Relaxed structures from a DFT study of these cases:
- bis(cyclopentadienyl)dihydridomolybdenum adsorbed on amorphous Si3N4 with 4.3 NH2 and 4.3 NH per nm²
- the reaction N-H* + MoCp2H2 → N-MoH2(C5H5)* + CpH (MoCp2H2 = bis(cyclopentadienyl)dihydridomolybdenum) on amorphous Si3N4 with 4.3 NH2 and 4.3 NH per nm²
- the reaction N-H* + MoCp2H2 → N-MoH(C5H5)2* + H2 (MoCp2H2 = bis(cyclopentadienyl)dihydridomolybdenum) on amorphous Si3N4 with 4.3 NH2 and 4.3 NH per nm²

They can include metastable forms and reference structures, such as a clean host or a free molecule. Learned potentials proposed many of the starting structures, and made any amorphous part.

A slab (C10H40MoN46Si31), relaxed in r2SCAN+rVV10 with the first 39 atoms held:
128
Lattice="10.7284 0 0 0.5929 10.8538 0 0 0 30" pbc="T T F"
H 2.188 4.547 6
H 5.754 2.33 6.18
H 10.494 4.26 6.169
H 3.997 7.335 6.398
H 6.981 8.052 6.418
H 3.483 2.948 6.589
H 6.258 10.457 6.727
H 5.228 4.858 6.786
Si 1.007 4.578 6.898
H 1.956 8.568 7.009
H 10.335 1.802 7.178
N 3.734 6.919 7.282
Si 5.192 1.868 7.478
N 3.711 2.662 7.536
N 8.811 6.255 7.483
H 2.967 10.382 7.474
N 5.474 0.144 7.553
H 8.732 0.884 7.606
H 11.187 8.916 7.608
N 0.959 6.191 7.706
Si 7.428 7.49 7.714
N 8.138 0.096 7.828
Si 4.791 5.75 7.882
Si 2.231 7.385 7.867
N 10.335 8.554 8.019
N 1.193 3.546 8.276
Si 10.277 6.88 8.401
N 3.258 10.443 8.433
Si 10.619 2.415 8.501
N 6.178 6.616 8.522
Si 6.696 0.455 8.708
N 6.376 2.136 8.84
Si 2.89 3.427 8.774
Si 9.291 9.658 8.783
Si 8.696 4.95 8.914
N 7.897 8.588 8.904
N 9.094 3.269 8.985
N 3.942 4.813 9.137
N 2.371 7.853 9.543
Si 2.252 0.796 9.611
N 0.531 1.131 9.559
Si 3.485 9.26 9.632
Si 7.499 3.031 9.833
N 9.808 5.955 9.785
N 7.27 4.738 9.88
N 3.067 2.26 9.998
N 4.981 8.642 10.035
Si 6.647 8.908 10.044
Si 6.429 6.199 10.217
N 7.096 10.528 10.347
N 9.637 10.509 10.324
Si 3.915 5.104 10.821
N 3.41 10.561 10.806
Si 10.519 0.261 10.899
Si 1.954 7.07 11.107
N 7.06 7.58 11.084
N 5.014 6.285 11.247
N 2.288 5.349 11.27
Si 10.028 5.736 11.449
N 7.797 2.465 11.451
Si 8.413 10.337 11.522
Si 3.647 2.45 11.62
N 4.624 3.794 11.589
Si 4.701 7.937 11.636
N 0.953 9.673 11.617
N 10.533 4.111 11.841
N 11.097 7.054 11.77
N 4.736 1.27 12.24
N 3.029 7.988 12.155
Si 4.375 10.703 12.243
N 10.485 1.35 12.27
Si 9.436 2.771 12.277
Si 1.469 4.263 12.403
Si 10.615 8.574 12.433
N 8.932 8.865 12.407
Si 6.452 1.788 12.528
H 5.095 4.023 12.458
N 8.691 5.987 12.481
N 2.224 2.692 12.592
Si 7.901 7.487 12.562
N 5.277 9.276 12.613
Si 2.134 9.361 12.84
N 7.39 0.413 12.899
Si 1.27 1.391 13.226
H 8.658 5.361 13.278
N 2.949 10.819 13.316
H 5.427 9.139 13.606
H 7.761 10.702 13.711
N 6.197 2.908 13.796
N 9.007 3.16 13.921
N 0.846 8.82 13.885
N 1.621 4.978 13.963
H 6.935 3.501 14.143
H 1.298 5.928 14.074
N 7.102 7.441 14.073
H 6.526 6.651 14.321
H 8.551 2.384 14.391
H 5.366 2.874 14.361
H 9.858 3.349 14.444
H 0.941 8.158 14.642
H 6.883 8.247 14.641
N 0.791 1.797 14.844
H 1.366 4.406 14.756
H 4.153 0.993 14.95
H 9.083 9.616 15.098
H 10.777 1.197 15.188
H 6.691 10.371 15.172
H 1.564 1.719 15.498
C 4.285 0.802 16.004
C 8.793 9.739 16.132
H 3.704 9.793 16.257
H 8.601 1.05 16.514
H 5.983 8.847 16.46
H 5.601 2.47 16.677
H 8.147 7.692 16.676
C 4.331 10.55 16.7
C 8.249 0.096 16.873
C 5.054 1.569 16.91
Mo 6.639 10.349 16.856
C 8.309 8.713 16.978
C 4.744 10.618 18.066
C 4.964 0.936 18.191
C 8.394 10.651 18.202
C 8.054 9.26 18.266
H 4.437 9.955 18.858
H 7.763 0.495 19.023
H 5.41 1.299 19.103
H 7.72 8.715 19.133

A slab (C10H40MoN46Si31), relaxed in r2SCAN+rVV10 with the first 39 atoms held:
128
Lattice="10.7284 0 0 0.5929 10.8538 0 0 0 30" pbc="T T F"
H 2.188 4.547 6
H 5.754 2.33 6.18
H 10.494 4.26 6.169
H 3.997 7.335 6.398
H 6.981 8.052 6.418
H 3.483 2.948 6.589
H 6.258 10.457 6.727
H 5.228 4.858 6.786
Si 1.007 4.578 6.898
H 1.956 8.568 7.009
H 10.335 1.802 7.178
N 3.734 6.919 7.282
Si 5.192 1.868 7.478
N 3.711 2.662 7.536
N 8.811 6.255 7.483
H 2.967 10.382 7.474
N 5.474 0.144 7.553
H 8.732 0.884 7.606
H 11.187 8.916 7.608
N 0.959 6.191 7.706
Si 7.428 7.49 7.714
N 8.138 0.096 7.828
Si 4.791 5.75 7.882
Si 2.231 7.385 7.867
N 10.335 8.554 8.019
N 1.193 3.546 8.276
Si 10.277 6.88 8.401
N 3.258 10.443 8.433
Si 10.619 2.415 8.501
N 6.178 6.616 8.522
Si 6.696 0.455 8.708
N 6.376 2.136 8.84
Si 2.89 3.427 8.774
Si 9.291 9.658 8.783
Si 8.696 4.95 8.914
N 7.897 8.588 8.904
N 9.094 3.269 8.985
N 3.942 4.813 9.137
N 2.371 7.853 9.543
Si 2.264 0.796 9.618
N 0.542 1.138 9.56
Si 3.488 9.259 9.628
Si 7.497 3.028 9.839
N 9.791 5.973 9.784
N 7.276 4.74 9.896
N 3.069 2.267 10.01
N 4.982 8.623 9.994
Si 6.639 8.919 10.039
Si 6.425 6.199 10.218
N 7.104 10.531 10.344
N 9.65 10.53 10.309
Si 3.922 5.089 10.825
N 3.434 10.557 10.806
Si 10.53 0.273 10.897
Si 1.97 7.057 11.098
N 7.025 7.595 11.111
N 5.013 6.278 11.248
N 2.299 5.334 11.279
Si 10.03 5.743 11.438
N 7.789 2.453 11.458
Si 8.433 10.339 11.503
Si 3.65 2.45 11.638
N 4.64 3.786 11.598
Si 4.713 7.941 11.612
N 0.97 9.682 11.602
N 10.515 4.105 11.77
N 0.387 7.045 11.755
N 3.039 7.99 12.134
N 4.744 1.268 12.248
N 10.489 1.356 12.273
Si 9.44 2.775 12.273
N 8.977 8.862 12.347
Si 4.384 10.703 12.263
Si 1.425 4.251 12.39
Si 10.649 8.572 12.408
Si 6.458 1.765 12.539
H 5.131 4.001 12.46
N 8.729 6.029 12.515
Si 7.93 7.52 12.546
N 2.228 2.713 12.62
N 5.256 9.272 12.593
Si 2.153 9.37 12.823
N 7.389 0.377 12.897
H 8.581 5.33 13.235
Si 1.271 1.398 13.251
N 2.95 10.829 13.309
H 5.818 9.127 13.427
H 7.85 10.651 13.713
N 6.22 2.873 13.826
N 9.058 3.236 13.907
N 0.872 8.805 13.868
N 1.263 4.927 13.964
H 1.02 5.908 13.978
N 7.097 7.724 14.05
H 7.018 3.382 14.184
H 9.91 3.599 14.336
H 6.424 7.028 14.346
H 3.294 7.002 14.395
H 8.764 2.451 14.48
H 5.53 2.645 14.526
H 4.79 4.798 14.497
H 0.989 8.119 14.601
H 1.98 4.746 14.659
H 7.71 7.926 14.83
N 0.776 1.752 14.865
H 0.124 1.066 15.229
C 4.783 5.583 15.236
C 3.96 6.74 15.203
H 1.562 1.805 15.503
H 3.099 4.206 16.153
H 0.522 6.284 16.303
C 5.585 5.629 16.405
C 4.27 7.511 16.368
H 3.847 8.473 16.61
H 6.303 4.883 16.705
H 0.895 3.778 17.106
Mo 3.362 5.59 17.084
C 5.276 6.821 17.122
C 1.108 5.986 17.158
C 1.28 4.653 17.606
H 4.22 4.367 17.857
H 5.754 7.158 18.027
H 1.826 7.915 18.036
C 1.796 6.839 18.08
C 2.069 4.672 18.783
C 2.399 6.023 19.092
H 2.38 3.806 19.343
H 2.947 6.362 19.956

A slab (C10H40MoN46Si31), relaxed in r2SCAN+rVV10 with the first 39 atoms held:
128
Lattice="10.7284 0 0 0.5929 10.8538 0 0 0 30" pbc="T T F"
H 2.188 4.547 6
H 5.754 2.33 6.18
H 10.494 4.26 6.169
H 3.997 7.335 6.398
H 6.981 8.052 6.418
H 3.483 2.948 6.589
H 6.258 10.457 6.727
H 5.228 4.858 6.786
Si 1.007 4.578 6.898
H 1.956 8.568 7.009
H 10.335 1.802 7.178
N 3.734 6.919 7.282
Si 5.192 1.868 7.478
N 3.711 2.662 7.536
N 8.811 6.255 7.483
H 2.967 10.382 7.474
N 5.474 0.144 7.553
H 8.732 0.884 7.606
H 11.187 8.916 7.608
N 0.959 6.191 7.706
Si 7.428 7.49 7.714
N 8.138 0.096 7.828
Si 4.791 5.75 7.882
Si 2.231 7.385 7.867
N 10.335 8.554 8.019
N 1.193 3.546 8.276
Si 10.277 6.88 8.401
N 3.258 10.443 8.433
Si 10.619 2.415 8.501
N 6.178 6.616 8.522
Si 6.696 0.455 8.708
N 6.376 2.136 8.84
Si 2.89 3.427 8.774
Si 9.291 9.658 8.783
Si 8.696 4.95 8.914
N 7.897 8.588 8.904
N 9.094 3.269 8.985
N 3.942 4.813 9.137
N 2.371 7.853 9.543
Si 2.253 0.797 9.613
N 0.532 1.14 9.567
Si 3.473 9.262 9.638
Si 7.496 3.03 9.843
N 9.791 5.976 9.788
N 7.276 4.748 9.9
N 3.069 2.263 10
N 4.973 8.64 9.992
Si 6.623 8.93 10.008
Si 6.406 6.201 10.219
N 7.101 10.532 10.341
N 9.65 10.512 10.305
Si 3.917 5.08 10.823
N 3.395 10.563 10.811
Si 10.524 0.261 10.903
Si 2.001 7.069 11.11
N 6.938 7.64 11.147
N 4.996 6.272 11.23
N 2.301 5.338 11.274
Si 10.05 5.748 11.445
N 7.785 2.447 11.456
Si 8.432 10.291 11.487
Si 3.637 2.441 11.63
N 4.632 3.776 11.606
Si 4.783 7.947 11.631
N 0.959 9.671 11.617
N 10.526 4.108 11.783
N 0.415 7.037 11.764
N 3.078 8.012 12.147
N 4.716 1.246 12.234
N 10.456 1.344 12.281
Si 9.432 2.782 12.268
N 8.966 8.815 12.317
Si 4.325 10.7 12.277
Si 1.442 4.257 12.39
Si 10.64 8.548 12.413
Si 6.43 1.738 12.52
H 5.089 4.015 12.479
N 8.751 6.036 12.519
N 2.207 2.697 12.59
Si 7.895 7.486 12.563
N 5.223 9.285 12.695
Si 2.135 9.353 12.85
H 6.187 9.579 12.829
N 7.258 0.268 12.857
H 8.514 5.269 13.142
Si 1.247 1.406 13.25
N 2.908 10.827 13.328
H 7.6 0.004 13.768
N 6.26 2.796 13.834
N 9.024 3.289 13.882
N 0.846 8.791 13.879
H 6.959 3.492 14.04
N 1.4 4.938 13.974
H 1.414 5.946 14.037
N 6.97 7.408 14.001
H 6.23 8.05 14.237
H 9.883 3.594 14.339
H 5.443 2.824 14.432
H 8.629 2.563 14.469
H 0.937 8.116 14.624
H 2.007 4.515 14.665
H 4.329 5.514 14.694
N 0.763 1.858 14.83
H 7.41 7.023 14.822
H 0.201 1.185 15.335
H 3.696 3.183 15.303
H 1.494 2.226 15.428
H 3.656 0.727 15.478
C 4.465 5.404 15.76
H 6.584 4.727 15.916
H 6.155 1.361 16.264
C 3.945 1.114 16.446
C 5.652 4.97 16.402
H 2.474 5.978 16.568
C 3.485 5.652 16.751
C 5.26 1.466 16.857
Mo 4.061 3.404 16.939
H 2.384 3.557 16.898
H 1.994 1.209 17.505
C 3.06 1.37 17.52
C 5.401 4.971 17.812
C 4.05 5.39 18.034
C 5.172 1.935 18.208
C 3.801 1.885 18.619
H 6.12 4.73 18.578
H 6.003 2.243 18.821
H 3.566 5.545 18.984
H 3.406 2.137 19.589

A slab (C10H40MoN46Si31), relaxed in r2SCAN+rVV10 with the first 39 atoms held:
128
Lattice="10.7284 0 0 0.5929 10.8538 0 0 0 30" pbc="T T F"
H 2.188 4.547 6
H 5.754 2.33 6.18
H 10.494 4.26 6.169
H 3.997 7.335 6.398
H 6.981 8.052 6.418
H 3.483 2.948 6.589
H 6.258 10.457 6.727
H 5.228 4.858 6.786
Si 1.007 4.578 6.898
H 1.956 8.568 7.009
H 10.335 1.802 7.178
N 3.734 6.919 7.282
Si 5.192 1.868 7.478
N 3.711 2.662 7.536
N 8.811 6.255 7.483
H 2.967 10.382 7.474
N 5.474 0.144 7.553
H 8.732 0.884 7.606
H 11.187 8.916 7.608
N 0.959 6.191 7.706
Si 7.428 7.49 7.714
N 8.138 0.096 7.828
Si 4.791 5.75 7.882
Si 2.231 7.385 7.867
N 10.335 8.554 8.019
N 1.193 3.546 8.276
Si 10.277 6.88 8.401
N 3.258 10.443 8.433
Si 10.619 2.415 8.501
N 6.178 6.616 8.522
Si 6.696 0.455 8.708
N 6.376 2.136 8.84
Si 2.89 3.427 8.774
Si 9.291 9.658 8.783
Si 8.696 4.95 8.914
N 7.897 8.588 8.904
N 9.094 3.269 8.985
N 3.942 4.813 9.137
N 2.371 7.853 9.543
Si 2.251 0.792 9.619
N 0.528 1.13 9.568
Si 3.486 9.261 9.627
Si 7.497 3.03 9.841
N 9.802 5.961 9.782
N 7.275 4.741 9.89
N 3.072 2.256 9.995
N 4.982 8.633 9.998
Si 6.642 8.918 10.039
Si 6.426 6.201 10.213
N 7.109 10.529 10.35
N 9.652 10.489 10.334
Si 3.926 5.095 10.824
N 3.402 10.551 10.814
Si 10.516 0.277 10.924
Si 1.971 7.057 11.094
N 7.04 7.59 11.093
N 5.014 6.287 11.245
N 2.3 5.341 11.271
Si 10.034 5.735 11.438
N 7.793 2.462 11.459
Si 8.423 10.312 11.528
Si 3.662 2.455 11.615
N 4.655 3.79 11.58
Si 4.71 7.948 11.611
N 11.112 7.048 11.744
N 0.924 9.704 11.71
N 10.529 4.112 11.811
N 3.036 7.994 12.128
N 4.74 1.268 12.233
N 10.499 1.375 12.283
Si 9.439 2.779 12.286
Si 4.373 10.711 12.264
Si 1.455 4.268 12.398
Si 10.623 8.541 12.441
N 8.948 8.834 12.419
Si 6.456 1.771 12.541
H 5.107 4.005 12.465
N 8.734 6.01 12.509
N 2.248 2.723 12.586
Si 7.889 7.476 12.561
N 5.254 9.282 12.589
Si 2.165 9.359 12.839
N 7.379 0.378 12.895
H 8.562 5.293 13.205
Si 1.284 1.432 13.252
N 2.933 10.835 13.321
H 5.738 9.108 13.465
N 6.198 2.877 13.819
H 7.944 10.729 13.769
N 9.021 3.191 13.921
N 0.963 8.552 13.916
N 1.483 4.99 13.975
H 6.221 6.749 14.036
N 6.902 7.498 13.979
H 1.277 7.6 14.098
H 6.959 3.42 14.201
H 0.747 5.656 14.175
H 8.633 2.404 14.432
H 9.877 3.43 14.418
H 5.436 2.724 14.459
H 1.476 4.301 14.717
N 0.886 1.968 14.844
H 9.841 6.842 14.875
H 7.408 7.545 14.857
H 8.634 9.266 14.996
H 10.818 10.523 15.006
H 0.291 1.305 15.337
H 1.724 2.088 15.404
H 3.287 7.995 15.385
C 9.767 7.448 15.773
C 9.182 8.77 15.782
H 3.242 10.634 15.842
Mo 0.539 9.229 16.024
C 2.79 8.484 16.213
C 2.757 9.884 16.444
H 10.718 10.706 16.569
C 9.611 6.851 17.106
C 9.216 9.097 17.184
H 1.938 6.754 17.342
C 2.085 7.819 17.25
H 9.844 5.825 17.355
H 8.797 10.009 17.588
C 1.98 10.081 17.62
C 9.285 7.85 17.958
H 1.195 0.173 18.101
C 1.572 8.805 18.116
H 9.197 7.787 19.034
H 0.979 8.626 18.998

A slab (C10H40MoN46Si31), relaxed in r2SCAN+rVV10 with the first 39 atoms held:
128
Lattice="10.7284 0 0 0.5929 10.8538 0 0 0 30" pbc="T T F"
H 2.188 4.547 6
H 5.754 2.33 6.18
H 10.494 4.26 6.169
H 3.997 7.335 6.398
H 6.981 8.052 6.418
H 3.483 2.948 6.589
H 6.258 10.457 6.727
H 5.228 4.858 6.786
Si 1.007 4.578 6.898
H 1.956 8.568 7.009
H 10.335 1.802 7.178
N 3.734 6.919 7.282
Si 5.192 1.868 7.478
N 3.711 2.662 7.536
N 8.811 6.255 7.483
H 2.967 10.382 7.474
N 5.474 0.144 7.553
H 8.732 0.884 7.606
H 11.187 8.916 7.608
N 0.959 6.191 7.706
Si 7.428 7.49 7.714
N 8.138 0.096 7.828
Si 4.791 5.75 7.882
Si 2.231 7.385 7.867
N 10.335 8.554 8.019
N 1.193 3.546 8.276
Si 10.277 6.88 8.401
N 3.258 10.443 8.433
Si 10.619 2.415 8.501
N 6.178 6.616 8.522
Si 6.696 0.455 8.708
N 6.376 2.136 8.84
Si 2.89 3.427 8.774
Si 9.291 9.658 8.783
Si 8.696 4.95 8.914
N 7.897 8.588 8.904
N 9.094 3.269 8.985
N 3.942 4.813 9.137
N 2.371 7.853 9.543
Si 2.262 0.795 9.615
N 0.54 1.139 9.562
Si 3.485 9.26 9.629
Si 7.496 3.029 9.838
N 9.801 5.962 9.788
N 7.274 4.741 9.893
N 3.08 2.26 9.995
N 4.98 8.625 9.994
Si 6.638 8.918 10.039
Si 6.423 6.2 10.217
N 7.101 10.531 10.345
N 9.642 10.524 10.313
Si 3.915 5.099 10.821
N 3.428 10.559 10.807
Si 10.524 0.266 10.895
Si 1.96 7.072 11.098
N 7.029 7.593 11.106
N 5.01 6.283 11.248
N 2.29 5.348 11.265
N 7.786 2.46 11.46
Si 10.037 5.746 11.452
Si 8.425 10.337 11.51
Si 3.653 2.446 11.62
N 4.628 3.794 11.599
Si 4.704 7.946 11.611
N 0.966 9.678 11.598
N 10.525 4.111 11.823
N 11.11 7.055 11.762
N 3.034 7.999 12.133
N 4.743 1.269 12.239
N 10.477 1.353 12.27
Si 9.433 2.773 12.274
Si 4.381 10.706 12.26
Si 1.464 4.256 12.382
Si 10.639 8.578 12.429
N 8.962 8.863 12.369
Si 6.45 1.774 12.544
H 5.076 4.033 12.477
N 8.731 6.029 12.521
Si 7.918 7.513 12.549
N 2.219 2.689 12.572
N 5.256 9.277 12.59
Si 2.142 9.376 12.832
N 7.384 0.388 12.898
Si 1.266 1.395 13.225
H 8.569 5.318 13.226
N 2.949 10.835 13.316
H 5.815 9.132 13.425
H 7.857 10.672 13.723
N 6.194 2.842 13.854
N 9.004 3.208 13.904
N 1.608 4.954 13.948
N 0.863 8.83 13.87
N 7.043 7.67 14.039
H 1.295 5.905 14.083
H 6.883 3.496 14.188
H 3.318 6.96 14.346
H 6.316 7.002 14.267
H 8.548 2.465 14.423
H 5.336 2.812 14.379
H 9.843 3.452 14.422
H 1.338 4.364 14.724
H 0.991 8.258 14.696
N 0.787 1.812 14.84
H 7.623 7.801 14.858
H 10.701 1.295 15.15
C 3.744 7.102 15.327
H 4.019 9.309 15.447
H 1.527 1.62 15.507
H 10.749 6.391 15.779
C 4.152 8.338 15.9
H 3.917 5.018 16.104
C 4.083 6.072 16.261
H 1.974 8.824 16.663
C 0.459 6.49 16.76
H 1.564 4.561 17.055
Mo 2.521 7.342 17.244
C 4.733 8.079 17.165
C 4.694 6.677 17.408
C 1.249 5.513 17.452
H 10.419 8.465 17.454
C 10.964 7.561 17.671
H 5.12 8.822 17.843
H 5.091 6.173 18.274
H 2.842 8.429 18.484
C 1.506 5.992 18.778
C 0.868 7.254 18.899
H 2.047 5.478 19.555
H 0.886 7.886 19.771

A slab (C10H40MoN46Si31), relaxed in r2SCAN+rVV10 with the first 39 atoms held:
128
Lattice="10.7284 0 0 0.5929 10.8538 0 0 0 30" pbc="T T F"
H 2.188 4.547 6
H 5.754 2.33 6.18
H 10.494 4.26 6.169
H 3.997 7.335 6.398
H 6.981 8.052 6.418
H 3.483 2.948 6.589
H 6.258 10.457 6.727
H 5.228 4.858 6.786
Si 1.007 4.578 6.898
H 1.956 8.568 7.009
H 10.335 1.802 7.178
N 3.734 6.919 7.282
Si 5.192 1.868 7.478
N 3.711 2.662 7.536
N 8.811 6.255 7.483
H 2.967 10.382 7.474
N 5.474 0.144 7.553
H 8.732 0.884 7.606
H 11.187 8.916 7.608
N 0.959 6.191 7.706
Si 7.428 7.49 7.714
N 8.138 0.096 7.828
Si 4.791 5.75 7.882
Si 2.231 7.385 7.867
N 10.335 8.554 8.019
N 1.193 3.546 8.276
Si 10.277 6.88 8.401
N 3.258 10.443 8.433
Si 10.619 2.415 8.501
N 6.178 6.616 8.522
Si 6.696 0.455 8.708
N 6.376 2.136 8.84
Si 2.89 3.427 8.774
Si 9.291 9.658 8.783
Si 8.696 4.95 8.914
N 7.897 8.588 8.904
N 9.094 3.269 8.985
N 3.942 4.813 9.137
N 2.371 7.853 9.543
Si 2.252 0.796 9.611
N 0.531 1.131 9.559
Si 3.485 9.26 9.632
Si 7.499 3.031 9.833
N 9.808 5.955 9.786
N 7.27 4.738 9.88
N 3.068 2.261 9.998
N 4.981 8.641 10.035
Si 6.647 8.909 10.045
Si 6.43 6.2 10.217
N 7.096 10.528 10.347
N 9.637 10.51 10.324
Si 3.914 5.105 10.821
N 3.411 10.561 10.806
Si 10.518 0.262 10.9
Si 1.954 7.071 11.107
N 7.06 7.58 11.085
N 5.015 6.285 11.247
N 2.288 5.35 11.27
Si 10.028 5.737 11.449
N 7.796 2.465 11.451
Si 8.412 10.337 11.522
Si 3.647 2.45 11.62
N 4.624 3.794 11.588
Si 4.701 7.938 11.636
N 0.953 9.674 11.617
N 10.533 4.111 11.842
N 11.096 7.054 11.769
N 4.736 1.27 12.239
N 3.029 7.989 12.154
Si 4.375 10.704 12.243
N 10.485 1.351 12.27
Si 9.435 2.772 12.278
Si 1.469 4.265 12.403
Si 10.615 8.575 12.432
N 8.932 8.865 12.406
Si 6.452 1.788 12.529
H 5.094 4.031 12.454
N 8.69 5.988 12.482
N 2.225 2.693 12.592
Si 7.901 7.488 12.563
N 5.277 9.277 12.611
Si 2.134 9.361 12.841
N 7.39 0.414 12.898
Si 1.27 1.392 13.226
H 8.66 5.362 13.278
N 2.949 10.82 13.316
H 5.438 9.139 13.602
H 7.765 10.706 13.714
N 6.198 2.893 13.809
N 9.002 3.167 13.919
N 0.846 8.821 13.885
N 1.624 4.981 13.962
H 6.914 3.526 14.13
H 1.307 5.933 14.071
N 7.1 7.447 14.072
H 5.334 2.916 14.322
H 6.53 6.655 14.329
H 8.53 2.401 14.39
H 9.853 3.346 14.446
H 0.94 8.16 14.643
H 6.895 8.25 14.649
N 0.792 1.802 14.843
H 1.362 4.412 14.755
H 4.173 0.98 14.951
H 9.102 9.611 15.08
H 10.782 1.198 15.19
H 6.705 10.353 15.173
H 1.566 1.732 15.496
C 4.318 0.806 16.006
C 8.822 9.741 16.116
H 3.728 9.811 16.311
H 8.641 1.053 16.479
H 6.008 8.858 16.49
H 5.657 2.475 16.626
H 8.171 7.701 16.679
C 4.366 10.572 16.73
C 8.29 0.103 16.849
C 5.106 1.586 16.886
Mo 6.677 10.361 16.858
C 8.341 8.724 16.973
C 4.8 10.662 18.088
C 5.029 0.977 18.18
C 8.447 10.669 18.184
C 8.101 9.28 18.26
H 4.5 10.016 18.897
H 7.827 0.519 19
H 5.491 1.354 19.078
H 7.775 8.742 19.135

A slab (H28N46Si31), relaxed in r2SCAN+rVV10 with the first 39 atoms held:
105
Lattice="10.7284 0 0 0.5929 10.8538 0 0 0 30" pbc="T T F"
H 2.188 4.547 6
H 5.754 2.33 6.18
H 10.494 4.26 6.169
H 3.997 7.335 6.398
H 6.981 8.052 6.418
H 3.483 2.948 6.589
H 6.258 10.457 6.727
H 5.228 4.858 6.786
Si 1.007 4.578 6.898
H 1.956 8.568 7.009
H 10.335 1.802 7.178
N 3.734 6.919 7.282
Si 5.192 1.868 7.478
N 3.711 2.662 7.536
N 8.811 6.255 7.483
H 2.967 10.382 7.474
N 5.474 0.144 7.553
H 8.732 0.884 7.606
H 11.187 8.916 7.608
N 0.959 6.191 7.706
Si 7.428 7.49 7.714
N 8.138 0.096 7.828
Si 4.791 5.75 7.882
Si 2.231 7.385 7.867
N 10.335 8.554 8.019
N 1.193 3.546 8.276
Si 10.277 6.88 8.401
N 3.258 10.443 8.433
Si 10.619 2.415 8.501
N 6.178 6.616 8.522
Si 6.696 0.455 8.708
N 6.376 2.136 8.84
Si 2.89 3.427 8.774
Si 9.291 9.658 8.783
Si 8.696 4.95 8.914
N 7.897 8.588 8.904
N 9.094 3.269 8.985
N 3.942 4.813 9.137
N 2.371 7.853 9.543
Si 2.253 0.796 9.613
N 0.533 1.141 9.566
Si 3.474 9.262 9.638
Si 7.493 3.032 9.843
N 9.794 5.97 9.787
N 7.274 4.748 9.897
N 3.071 2.263 9.998
N 4.974 8.639 9.99
Si 6.623 8.93 10.008
Si 6.406 6.201 10.218
N 7.101 10.532 10.341
N 9.649 10.517 10.304
Si 3.914 5.082 10.821
N 3.397 10.563 10.811
Si 10.521 0.265 10.902
Si 1.999 7.074 11.108
N 6.937 7.64 11.147
N 4.996 6.271 11.229
N 2.299 5.342 11.275
Si 10.056 5.75 11.447
N 7.773 2.462 11.466
Si 8.432 10.295 11.489
Si 3.634 2.436 11.628
N 4.626 3.777 11.613
Si 4.782 7.946 11.63
N 0.958 9.68 11.622
N 0.413 7.047 11.749
N 10.534 4.11 11.802
N 3.077 8.014 12.145
N 4.717 1.245 12.231
N 10.446 1.354 12.276
Si 9.427 2.791 12.27
N 8.964 8.819 12.314
Si 4.326 10.698 12.279
Si 1.456 4.259 12.395
Si 10.639 8.552 12.411
Si 6.427 1.742 12.527
H 5.043 4.046 12.495
N 8.75 6.036 12.512
N 2.202 2.681 12.588
Si 7.896 7.486 12.562
N 5.224 9.283 12.693
H 6.188 9.574 12.83
N 7.266 0.281 12.858
Si 2.133 9.351 12.855
Si 1.236 1.387 13.24
H 8.534 5.279 13.154
N 2.91 10.827 13.329
H 8.171 10.851 13.773
N 6.234 2.751 13.894
N 9.011 3.288 13.879
N 0.845 8.781 13.876
N 1.48 4.982 13.959
H 1.782 5.941 14.037
N 6.978 7.409 14.002
H 6.808 3.562 14.063
H 6.239 8.052 14.237
H 5.346 2.773 14.367
H 9.835 3.602 14.383
H 8.5 2.637 14.461
H 0.929 8.089 14.606
H 1.817 4.42 14.725
N 0.743 1.78 14.845
H 7.427 7.031 14.822
H 10.588 1.375 15.122
H 1.435 1.538 15.544
